Relaxed surfaces of Nb2O5 (P64)

Miller indices refer to the conventional cell with roughly a = 15.3 Å, c = 3.1 Å. A slab's termination, or an adsorbate's site, needn't be the most stable one. Unless it was free, the lattice is the bulk crystal's, which may come from another functional.

A (21-31) slab (48 Nb and 120 O atoms), relaxed in r2SCAN with the first 76 atoms held:
168
Lattice="16.1469 0 0 -6.5892 15.6864 0 0 0 28.3853" pbc="T T F"
O 9.746 4.628 11.222
O 10.808 7.054 11.286
O 7.578 2.89 11.467
O 1.436 11.449 11.706
Nb 10.627 8.964 11.847
O -1.881 11.768 11.811
O 0.422 6.296 11.922
O 1.647 8.682 11.989
O 7.565 6.148 12.07
O 3.173 3.843 12.216
O -2.113 14.629 12.234
O 8.837 8.65 12.346
O 0.325 13.777 12.309
Nb 11.156 5.371 12.406
Nb -1.344 6.043 12.532
Nb 2.234 13.063 12.545
O 3.138 6.685 12.596
O 6.575 0.85 12.655
O 4.09 9.452 12.661
Nb -1.711 10.037 12.697
O 10.835 10.722 12.707
O 3.979 12.197 12.669
O 2.978 14.827 12.933
Nb 4.36 5.032 13.019
O 11.62 0.931 13.144
Nb 7.267 7.798 13.134
Nb 5.319 10.956 13.132
O 12.807 6.076 13.178
O 9.231 1.904 13.287
O 11.337 3.668 13.343
Nb 7.41 2.836 13.445
O 5.676 3.729 13.372
O -1.45 8.136 13.424
Nb -0.825 14.826 13.564
Nb 2.574 8.591 13.742
O -0.336 10.692 13.723
O 5.663 6.72 13.822
O 10.34 6.1 13.881
O 11.401 8.526 13.944
O 6.613 9.481 13.878
O 6.531 12.207 14.048
O 8.172 4.361 14.125
O -2.857 10.581 14.182
Nb 10.9 2.143 14.36
O -0.932 5.819 14.443
O 2.03 12.921 14.364
Nb 11.221 10.436 14.506
O -1.287 13.24 14.47
O 1.015 7.768 14.581
O 2.24 10.154 14.647
O 8.159 7.619 14.729
O 5.069 0.414 14.893
O 3.767 5.315 14.875
O 9.431 10.121 15.005
O 0.918 15.248 14.968
Nb 11.75 6.843 15.065
Nb -0.75 7.515 15.19
Nb 2.827 14.534 15.204
O 7.169 2.321 15.314
O 3.732 8.157 15.255
O 4.684 10.923 15.319
O 4.573 13.669 15.328
Nb -1.117 11.508 15.356
O -4.719 12.194 15.366
O 10.161 0.612 15.592
Nb 4.954 6.504 15.678
O 12.214 2.403 15.802
O -2.747 7.548 15.837
Nb 7.861 9.269 15.792
Nb 5.913 12.428 15.79
O 9.824 3.376 15.945
O 11.931 5.14 16.002
O 6.269 5.201 16.03
O -0.856 9.608 16.083
Nb 6.358 0.611 16.222
O 7.207 10.953 16.537
O 9.93 7.845 7.551
O -2.955 8.496 8.591
O 10.507 5.387 8.724
O 5.53 9.046 8.967
Nb 9.823 7.211 9.105
O 7.962 6.695 9.301
O 3.131 10.566 9.554
O -0.039 12.453 9.572
O -2.764 13.416 9.648
Nb 10.84 3.931 9.934
Nb 1.705 11.852 9.957
O 3.303 7.806 10.058
O 10.207 9.054 10.061
O -0.634 15.526 10.118
Nb -2.441 8.379 10.234
O 10.727 2.062 10.28
Nb 4.53 9.457 10.286
O 2.567 13.332 10.448
Nb 6.547 6.508 10.595
O 8.732 0.287 10.658
O -2.067 6.655 10.73
Nb -1.459 13.357 10.72
O 12.264 4.504 10.838
O 4.935 15.047 10.76
Nb 7.101 1.012 10.873
O 5.161 5.408 11.045
O -0.979 9.382 10.978
Nb 2.013 7.076 11.23
O 5.763 10.728 11.35
O 6.071 8.105 11.407
Nb 10.549 0.504 11.532
O -3.488 9.213 11.667
O -1.432 4.362 12.249
Nb 8.036 4.436 15.997
Nb 3.033 9.862 16.46
O 6.36 8.066 16.637
O 10.876 7.622 16.655
O 11.724 10.124 16.678
O -0.177 12.49 16.662
O -2.439 11.688 16.84
O 7.057 13.807 16.819
Nb 11.454 3.562 16.981
O 8.473 5.859 17.062
Nb -4.443 12.01 17.136
O 2.691 14.393 17.086
O -0.409 7.27 17.222
O 1.643 9.004 17.163
O 8.157 0.989 17.269
O -1.01 14.851 17.401
O 8.75 9.126 17.491
O 2.8 11.458 17.528
O 7.882 3.543 17.732
O 4.505 6.599 17.662
Nb -0.618 8.935 17.887
O 5.165 12.392 17.924
Nb -1.526 13.169 17.906
O 5.883 1.603 18.042
O 10.699 1.934 18.032
Nb 11.781 8.597 17.975
O 4.267 9.238 17.993
O 9.999 11.898 17.999
Nb 9.977 0.24 18.109
O -3.473 13.385 18.117
O 10.194 4.869 18.169
O 0.303 10.772 18.153
O -2.48 9.037 18.29
Nb 5.542 7.93 18.363
Nb 6.395 13.635 18.479
O 6.692 9.915 18.659
Nb 8.745 10.604 18.675
O 5.147 15.098 18.709
Nb 7.507 1.97 18.82
O 12.405 4.01 18.829
Nb 8.227 5.117 19.04
O 10.665 9.6 19.044
O 6.972 6.421 19.166
O 11.952 6.993 19.189
Nb 3.511 11.893 19.228
O 7.599 12.373 19.271
Nb 11.298 5.317 19.54
O 8.809 0.703 19.585
O -0.914 12.585 19.62
O 3.163 13.532 19.6
Nb 0.235 10.982 19.894
O 7.563 3.54 20.021
O -0.408 9.263 19.99
O 2.039 11.093 20.324
O 5.607 8.459 20.415
Nb 6.394 10.107 20.418
O 9.602 5.433 20.454
O 8.354 10.186 20.522
O 5.008 11.371 20.491

A (30-31) slab (60 Nb and 150 O atoms), relaxed in r2SCAN with the first 121 atoms held:
210
Lattice="15.8473 0 0 7.9236 16.5719 0 0 0 30.727" pbc="T T F"
Nb 16.87 11.429 11.101
Nb 6.901 0.187 11.232
O 16.725 16.019 11.457
O 18.642 10.769 11.584
O 10.696 1.426 11.676
O 2.856 2.367 11.819
O 9.401 3.772 11.81
O 10.207 6.295 11.807
O 7.393 1.835 11.875
O 2.494 5.21 11.912
O 13.564 6.221 11.857
O 19.008 8.059 11.859
Nb 9.758 8.213 12.145
O 11.829 8.554 12.142
O 14.37 8.898 12.08
O 6.977 5.111 12.15
O 7.947 7.749 12.381
Nb 19.995 9.72 12.372
O 13.075 11.38 12.416
O 12.51 14.224 12.518
Nb 3.776 3.737 12.682
Nb 17.418 7.13 12.764
Nb 18.161 16.521 12.753
O 9.654 10.047 12.853
O 16.378 11.412 12.87
Nb 6.353 6.799 12.988
Nb 10.517 4.754 13.126
O 14.969 13.647 13.062
O 14.323 16.373 13.08
O 14.117 4.062 13.164
O 20.915 11.163 13.343
O 5.129 2.616 13.363
O 15.824 6.214 13.42
O 16.794 8.715 13.45
O 4.763 5.614 13.514
O 5.43 8.457 13.453
Nb 13.254 9.754 13.481
Nb 16.87 13.164 13.665
Nb 6.901 1.922 13.797
Nb 14.013 5.822 13.763
O 8.802 1.182 14.021
Nb 13.533 14.665 14.01
O 17.372 15.023 13.994
O 11.942 5.692 14.078
O 18.642 12.504 14.148
O 10.696 3.161 14.24
O 11.261 0.464 14.354
O 7.393 3.571 14.439
O 2.856 4.103 14.383
O 9.401 5.507 14.375
O 10.207 8.03 14.371
O 13.564 7.957 14.421
O 19.008 9.794 14.423
O 18.341 6.946 14.476
O 14.37 10.633 14.644
O 6.977 6.846 14.714
Nb 9.758 9.948 14.709
O 11.829 10.289 14.706
O 7.947 9.485 14.946
Nb 19.995 11.455 14.936
O 13.075 13.116 14.98
O 12.51 15.959 15.082
Nb 3.776 5.472 15.246
Nb 10.238 1.685 15.318
Nb 17.418 8.866 15.328
O 9.654 11.782 15.417
O 16.378 13.148 15.434
O 6.399 1.537 15.645
Nb 6.353 8.535 15.552
O 14.969 15.383 15.626
O 14.117 5.798 15.729
Nb 10.517 6.49 15.69
O 5.129 4.351 15.927
O 20.915 12.899 15.908
O 15.824 7.949 15.985
O 5.43 10.193 16.017
O 16.794 10.451 16.014
Nb 13.254 11.489 16.045
O 4.763 7.349 16.078
Nb 16.87 14.9 16.23
Nb 14.013 7.558 16.327
Nb 6.901 3.658 16.361
O 9.448 0.187 16.558
O 8.802 2.918 16.585
O 11.942 7.427 16.643
Nb 13.533 16.4 16.574
O 18.642 14.24 16.712
O 10.696 4.897 16.804
O 11.261 2.199 16.918
O 2.856 5.838 16.948
O 9.401 7.242 16.939
O 10.207 9.765 16.935
O 7.393 5.306 17.003
O 18.341 8.681 17.04
O 13.564 9.692 16.985
O 19.008 11.53 16.987
O 14.37 12.368 17.208
O 6.977 8.582 17.279
Nb 9.758 11.684 17.273
O 11.829 12.025 17.27
O 7.947 11.22 17.51
Nb 19.995 13.191 17.5
O 13.075 14.851 17.545
O 4.586 1.123 17.646
Nb 3.776 7.208 17.81
Nb 10.238 3.42 17.882
Nb 17.418 10.601 17.893
O 9.654 13.517 17.981
O 16.378 14.883 17.999
Nb 6.353 10.27 18.117
O 7.046 0.546 18.19
O 6.399 3.272 18.209
O 14.117 7.533 18.293
Nb 10.517 8.225 18.254
O 5.129 6.087 18.491
O 15.824 9.685 18.549
O 20.915 14.634 18.472
O 21.277 11.928 18.581
Nb 14.013 9.293 18.892
Nb 5.61 1.563 19.138
O 9.448 1.922 19.122
O 15.826 10.077 7.527
O 13.236 11.385 7.945
O 10.055 6.639 8.087
Nb 17.474 9.964 8.534
O 19.091 8.933 8.57
Nb 14.395 10.48 8.79
O 5.244 6.578 8.99
O 17.776 11.629 9.048
O 2.702 0.837 9.274
O 10.239 4.269 9.414
O 18.481 6.471 9.384
O 13.475 8.936 9.422
O 2.555 3.661 9.529
O 7.736 5.531 9.492
Nb 9.588 6.107 9.62
O 13.077 6.131 9.628
O 12.757 3.202 9.803
Nb 4.075 7.719 9.847
Nb 3.602 2.04 10.049
O 16.496 9.609 10.039
O 15.544 4.531 10.146
Nb 17.406 5.19 10.249
O 5.386 1.014 10.283
O 9.677 8.132 10.316
O 14.825 11.747 10.301
Nb 6.137 5.31 10.449
Nb 13.664 4.635 10.563
O 14.241 14.613 10.642
Nb 10.889 3.071 10.749
O 4.96 9.33 10.734
O 4.886 3.914 10.849
O 16.615 6.812 11.048
Nb 13.208 7.897 11.007
O 5.295 6.81 11.292
O 17.073 13.2 11.353
Nb 13.905 13.08 11.551
O 11.972 4.192 11.818
O 19.328 15.399 12.185
Nb 13.152 13.238 18.515
O 4.839 9.043 18.738
Nb 9.021 0.077 18.898
O 16.937 12.095 18.871
O 10.35 11.352 19.182
O 13.414 11.388 19.301
O 19.123 12.944 19.272
Nb 6.197 4.798 19.418
O 10.647 6.589 19.368
O 11.984 9.136 19.389
O 9.52 9.027 19.503
O 18.188 10.043 19.544
O 18.627 16.017 19.587
O 10.774 4.026 19.707
O 8.125 4.758 19.692
O 18.918 7.566 19.653
O 14.503 13.551 19.732
O 11.701 13.782 19.835
O 6.86 10.45 19.916
Nb 9.933 13.103 19.877
Nb 19.76 14.519 20.097
O 5.284 3.206 20.185
Nb 19.715 9.143 20.349
O 8.089 13.413 20.322
O 5.453 0.146 20.384
Nb 9.765 5.407 20.399
O 16.012 16.017 20.446
O 14.458 9.726 20.731
Nb 17.905 11.98 20.655
Nb 6.549 12.333 20.671
O 8.393 7.147 20.831
Nb 10.876 10.267 20.854
Nb 14.239 11.71 21.003
O 5.98 5.612 21.147
O 21.202 13.899 21.084
O 19.399 10.864 21.342
Nb 14.442 15.238 21.297
O 16.202 11.68 21.387
O 10 11.869 21.418
O 18.371 13.657 21.366
O 12.419 10.878 21.623
O 4.82 8.344 21.809
O 13.994 13.316 22.028
O 10.153 9.033 22.197
O 10.077 5.873 22.269
O 6.711 11.792 22.267
Nb 9.081 7.5 22.409
Nb 5.779 6.881 22.556
O 14.633 15.867 22.853
O 7.482 7.42 23.406
O 4.807 6.175 23.751

A (22-41) slab (60 Nb and 150 O atoms), relaxed in r2SCAN with the first 123 atoms held:
210
Lattice="17.0142 0 0 -5.1265 16.2235 0 0 0 30.636" pbc="T T F"
O 10.869 5.133 11.355
Nb 7.636 2.145 11.575
O 5.996 3.195 11.708
Nb -0.832 10.137 11.759
Nb 11.153 1.169 11.995
O 8.624 3.623 12.035
O 6.312 6.192 11.964
Nb 3.423 8.343 12.234
Nb 0.59 14.857 12.175
Nb 12.506 5.796 12.263
O 10.499 9.273 12.346
O 12.7 11.161 12.269
O 8.988 6.893 12.425
O 0.738 10.708 12.521
O -0.626 8.258 12.557
O 14.312 6.377 12.731
O 3.359 12.73 12.655
O 3.371 9.973 13.078
O 12.694 1.374 13.202
O 6.076 13.279 13.174
O 0.139 13.368 13.24
O 12.684 4.132 13.268
O 1.949 7.714 13.349
O 5.947 10.538 13.323
Nb 4.414 14.3 13.26
O 2.561 15.18 13.271
O 4.49 5.028 13.379
Nb 9.003 8.615 13.414
O -1.681 10.86 13.362
O 5.36 16.002 13.418
O 5.35 0.032 13.511
O 7.647 1.749 13.488
O 13.261 8.985 13.543
Nb 7.36 11.94 13.506
O 10.449 2.576 13.643
O -0.158 5.955 13.631
O 4.76 7.875 13.579
O 11.996 6.671 13.795
Nb 5.886 6.136 13.917
Nb 8.763 3.683 14.014
Nb 13.336 10.929 14.003
O 7.123 4.733 14.148
O 8.622 10.388 14.141
O 8.803 13.114 14.148
Nb 0.285 7.661 14.233
Nb 0.295 11.674 14.198
Nb 12.28 2.707 14.434
O 7.439 7.73 14.404
O 9.751 5.161 14.474
Nb 6.843 0.171 14.615
Nb 13.633 7.334 14.703
Nb 4.549 9.881 14.673
O -3.188 12.699 14.709
O 11.625 10.811 14.786
O 10.115 8.431 14.864
O 0.501 9.796 14.996
O 1.865 12.246 14.961
O 4.486 14.268 15.095
O -1.576 7.915 15.17
O 4.498 11.511 15.518
O 13.821 2.912 15.642
O 7.203 14.817 15.613
O 8.814 0.494 15.71
O 13.81 5.669 15.708
O 1.266 14.906 15.68
Nb 5.541 15.838 15.7
O 5.617 6.566 15.818
O 3.076 9.252 15.788
O 7.074 12.076 15.762
O -0.554 12.398 15.802
O 11.613 1.316 15.858
O 8.773 3.287 15.927
Nb 10.13 10.153 15.854
Nb 8.487 13.478 15.946
O 6.477 1.57 15.95
O 5.887 9.413 16.018
O -2.627 10.523 15.983
O 11.576 4.114 16.082
O 0.969 7.493 16.071
O 13.123 8.209 16.234
Nb 7.013 7.674 16.356
Nb -2.551 12.466 16.443
Nb 9.89 5.221 16.454
O 8.249 6.271 16.588
O 9.749 11.926 16.58
Nb 1.422 13.212 16.638
O 9.93 14.652 16.587
Nb 1.412 9.198 16.672
O 8.566 9.268 16.844
Nb 13.407 4.245 16.874
O 10.878 6.699 16.914
Nb 7.97 1.709 17.055
Nb -2.254 8.872 17.142
Nb 5.676 11.419 17.113
O -2.061 14.237 17.148
O 12.752 12.349 17.225
O 11.241 9.969 17.304
O 1.628 11.334 17.436
O 2.992 13.783 17.4
O 5.613 15.806 17.534
O -0.449 9.453 17.61
O 5.625 13.048 17.957
O 13.456 0.132 18.053
O 7.52 0.22 18.119
Nb 11.794 1.152 18.139
O 9.941 2.032 18.15
O 14.948 4.45 18.082
O -2.077 7.207 18.147
O 4.202 10.79 18.228
O 8.2 13.614 18.202
O 0.573 13.936 18.241
O 12.74 2.854 18.297
O 6.743 8.104 18.258
Nb 11.257 11.69 18.293
O 7.604 3.108 18.39
O 9.9 4.825 18.367
Nb 9.613 15.016 18.386
O 2.096 9.031 18.51
O 7.014 10.951 18.458
Nb 8.14 9.212 18.796
Nb -1.425 14.004 18.883
O 10.876 13.463 19.02
Nb 2.539 10.736 19.112
O 10.493 7.973 7.17
O -1.464 8.667 8.214
O 12.957 7.408 8.473
O 11.001 5.443 8.603
Nb 11.023 7.489 8.695
O 6.762 10.06 9.303
Nb -2.498 7.985 9.392
O 3.804 4.815 9.694
O 9.191 7.27 9.679
O 11.433 9.338 9.723
Nb 11.608 4.272 9.93
O 6.613 5.392 9.855
O -1.471 6.597 10.174
O -0.626 10.816 10.19
Nb 2.474 6.143 10.308
O 4.64 11.654 10.357
O 13.229 4.815 10.503
O 2.311 7.984 10.504
O 11.224 2.515 10.563
O -2.835 9.306 10.824
Nb 6.096 10.396 10.829
O 1.723 13.908 10.798
Nb 7.892 7.092 10.949
Nb 3.425 13.05 10.861
O 8.918 1.045 10.985
Nb 5.278 4.863 10.979
O 0.991 5.473 11.058
O 4.851 8.941 11.059
O -0.579 15.446 11.08
O 6.716 16.151 11.074
O 12.279 7.439 11.225
O 4.47 14.472 11.173
Nb 12.173 9.353 11.38
O 3.777 6.317 11.601
O 7.569 8.794 11.617
O 15.657 4.076 11.722
O 7.602 11.58 11.74
Nb -0.952 5.72 11.828
O 12.716 5.729 18.463
O -1.588 12.225 18.501
Nb 10.909 6.805 18.828
O -2.691 9.784 18.76
O 9.235 7.578 18.888
O 9.676 10.755 19.103
Nb 14.473 5.772 19.229
O 15.849 0.084 19.407
Nb 6.849 12.92 19.353
Nb 9.117 3.188 19.488
Nb -1.124 10.543 19.785
O 5.591 14.342 19.918
O 11.887 1.042 20.004
O 11.424 8.29 19.957
O 0.78 10.928 19.984
Nb 2.469 16.182 20.002
O 11.953 11.458 20.114
O -2.963 14.124 20.089
O 11.038 3.463 20.217
O 8.803 14.865 20.449
O 5.96 0.034 20.518
O 8.477 1.586 20.454
O 13.773 4.18 20.515
O 13.567 7.321 20.512
O 3.455 12.004 20.516
O 11.214 5.948 20.613
O 8.494 9.382 20.717
Nb 12.83 2.657 20.754
O -1.282 6.028 20.879
Nb 12.454 13.338 20.916
Nb 10.179 10.293 20.996
O -1.779 11.594 20.979
O -1.102 8.945 21.055
O 6.236 12.307 21.062
Nb 4.506 13.365 21.069
Nb 10.028 16.021 21.077
O 3.319 14.808 21.203
O 8.954 4.192 21.324
O 14.228 1.428 21.502
Nb -2.02 7.51 21.666
O 11.424 14.872 21.667
Nb 10.693 4.539 21.845
Nb 11.911 7.5 21.842
O 9.769 11.71 21.872
O 11.066 9.059 22.339
O 11.965 3.222 22.433
O 12.934 12.723 22.407
O 11.073 6.123 22.943
O 13.54 7.603 22.942

A (22-41) slab (60 Nb and 150 O atoms), relaxed in r2SCAN with the first 123 atoms held:
210
Lattice="17.0142 0 0 -5.1265 16.2235 0 0 0 30.636" pbc="T T F"
O 10.869 5.133 11.355
Nb 7.636 2.145 11.575
O 5.996 3.195 11.708
Nb -0.832 10.137 11.759
Nb 11.153 1.169 11.995
O 8.624 3.623 12.035
O 6.312 6.192 11.964
Nb 3.423 8.343 12.234
Nb 0.59 14.857 12.175
Nb 12.506 5.796 12.263
O 10.499 9.273 12.346
O 12.7 11.161 12.269
O 8.988 6.893 12.425
O 0.738 10.708 12.521
O -0.626 8.258 12.557
O 14.312 6.377 12.731
O 3.359 12.73 12.655
O 3.371 9.973 13.078
O 12.694 1.374 13.202
O 6.076 13.279 13.174
O 0.139 13.368 13.24
O 12.684 4.132 13.268
O 1.949 7.714 13.349
O 5.947 10.538 13.323
Nb 4.414 14.3 13.26
O 2.561 15.18 13.271
O 4.49 5.028 13.379
Nb 9.003 8.615 13.414
O -1.681 10.86 13.362
O 5.36 16.002 13.418
O 5.35 0.032 13.511
O 7.647 1.749 13.488
O 13.261 8.985 13.543
Nb 7.36 11.94 13.506
O 10.449 2.576 13.643
O -0.158 5.955 13.631
O 4.76 7.875 13.579
O 11.996 6.671 13.795
Nb 5.886 6.136 13.917
Nb 8.763 3.683 14.014
Nb 13.336 10.929 14.003
O 7.123 4.733 14.148
O 8.622 10.388 14.141
O 8.803 13.114 14.148
Nb 0.285 7.661 14.233
Nb 0.295 11.674 14.198
Nb 12.28 2.707 14.434
O 7.439 7.73 14.404
O 9.751 5.161 14.474
Nb 6.843 0.171 14.615
Nb 13.633 7.334 14.703
Nb 4.549 9.881 14.673
O -3.188 12.699 14.709
O 11.625 10.811 14.786
O 10.115 8.431 14.864
O 0.501 9.796 14.996
O 1.865 12.246 14.961
O 4.486 14.268 15.095
O -1.576 7.915 15.17
O 4.498 11.511 15.518
O 13.821 2.912 15.642
O 7.203 14.817 15.613
O 8.814 0.494 15.71
O 13.81 5.669 15.708
O 1.266 14.906 15.68
Nb 5.541 15.838 15.7
O 5.617 6.566 15.818
O 3.076 9.252 15.788
O 7.074 12.076 15.762
O -0.554 12.398 15.802
O 11.613 1.316 15.858
O 8.773 3.287 15.927
Nb 10.13 10.153 15.854
Nb 8.487 13.478 15.946
O 6.477 1.57 15.95
O 5.887 9.413 16.018
O -2.627 10.523 15.983
O 11.576 4.114 16.082
O 0.969 7.493 16.071
O 13.123 8.209 16.234
Nb 7.013 7.674 16.356
Nb -2.551 12.466 16.443
Nb 9.89 5.221 16.454
O 8.249 6.271 16.588
O 9.749 11.926 16.58
Nb 1.422 13.212 16.638
O 9.93 14.652 16.587
Nb 1.412 9.198 16.672
O 8.566 9.268 16.844
Nb 13.407 4.245 16.874
O 10.878 6.699 16.914
Nb 7.97 1.709 17.055
Nb -2.254 8.872 17.142
Nb 5.676 11.419 17.113
O -2.061 14.237 17.148
O 12.752 12.349 17.225
O 11.241 9.969 17.304
O 1.628 11.334 17.436
O 2.992 13.783 17.4
O 5.613 15.806 17.534
O -0.449 9.453 17.61
O 5.625 13.048 17.957
O 13.456 0.132 18.053
O 7.52 0.22 18.119
Nb 11.794 1.152 18.139
O 9.941 2.032 18.15
O 14.948 4.45 18.082
O -2.077 7.207 18.147
O 4.202 10.79 18.228
O 8.2 13.614 18.202
O 0.573 13.936 18.241
O 12.74 2.854 18.297
O 6.743 8.104 18.258
Nb 11.257 11.69 18.293
O 7.604 3.108 18.39
O 9.9 4.825 18.367
Nb 9.613 15.016 18.386
O 2.096 9.031 18.51
O 7.014 10.951 18.458
Nb 8.14 9.212 18.796
Nb -1.425 14.004 18.883
O 10.876 13.463 19.02
Nb 2.539 10.736 19.112
O 10.507 7.985 7.177
O -1.465 8.684 8.222
O 12.969 7.412 8.478
O 11.007 5.455 8.605
Nb 11.026 7.496 8.706
O 6.761 10.065 9.307
Nb -2.496 7.99 9.406
O 3.814 4.816 9.69
O 9.199 7.28 9.679
O 11.446 9.344 9.729
Nb 11.608 4.272 9.929
O 6.625 5.393 9.851
O -1.467 6.601 10.176
O -0.623 10.806 10.177
Nb 2.474 6.13 10.316
O 4.635 11.646 10.357
O 13.229 4.812 10.501
O 2.316 7.969 10.498
O 11.219 2.519 10.56
O -2.819 9.31 10.835
Nb 6.095 10.401 10.833
O 1.719 13.901 10.797
Nb 7.896 7.093 10.949
Nb 3.423 13.049 10.862
O 8.91 1.045 10.973
Nb 5.29 4.86 10.97
O 0.985 5.463 11.057
O 4.849 8.934 11.06
O -0.575 15.448 11.076
O 6.717 16.156 11.069
O 12.293 7.443 11.219
O 4.468 14.471 11.169
Nb 12.17 9.358 11.395
O 3.773 6.302 11.617
O 7.567 8.79 11.613
O 15.652 4.072 11.728
O 7.597 11.576 11.735
Nb -0.957 5.716 11.834
O 12.717 5.724 18.456
O -1.595 12.226 18.491
O -2.703 9.783 18.747
Nb 10.893 6.783 18.832
O 9.229 7.563 18.88
O 9.691 10.736 19.101
Nb 14.469 5.772 19.23
O 15.848 0.087 19.407
Nb 6.816 13.003 19.381
Nb 9.106 3.155 19.512
Nb -1.135 10.549 19.788
O 11.889 1.043 20.001
O 11.403 8.271 19.973
O 0.751 10.925 19.957
Nb 2.456 16.143 19.99
O 11.961 11.461 20.109
O -2.961 14.13 20.084
O 5.69 14.352 20.057
O 11.024 3.45 20.222
O 8.48 1.558 20.454
O 13.769 4.18 20.512
O 13.559 7.32 20.511
O 8.807 14.864 20.452
O 0.82 16.211 20.509
O 11.223 5.928 20.618
O 3.372 11.858 20.628
O 8.505 9.362 20.716
Nb 12.827 2.658 20.755
O -1.285 6.033 20.875
Nb 12.456 13.339 20.914
Nb 10.181 10.28 20.996
O -1.786 11.616 20.972
O 6.128 12.147 20.974
O -1.127 8.956 21.063
Nb 4.47 13.227 21.098
O 3.281 14.697 21.06
Nb 10.029 16.023 21.077
O 8.943 4.176 21.332
O 14.225 1.431 21.499
Nb -2.03 7.509 21.668
O 11.427 14.873 21.663
Nb 11.901 7.492 21.846
Nb 10.683 4.533 21.852
O 9.767 11.701 21.864
O 11.074 9.059 22.348
O 11.966 3.227 22.435
O 12.933 12.728 22.407
O 11.046 6.122 22.946
O 13.532 7.585 22.945
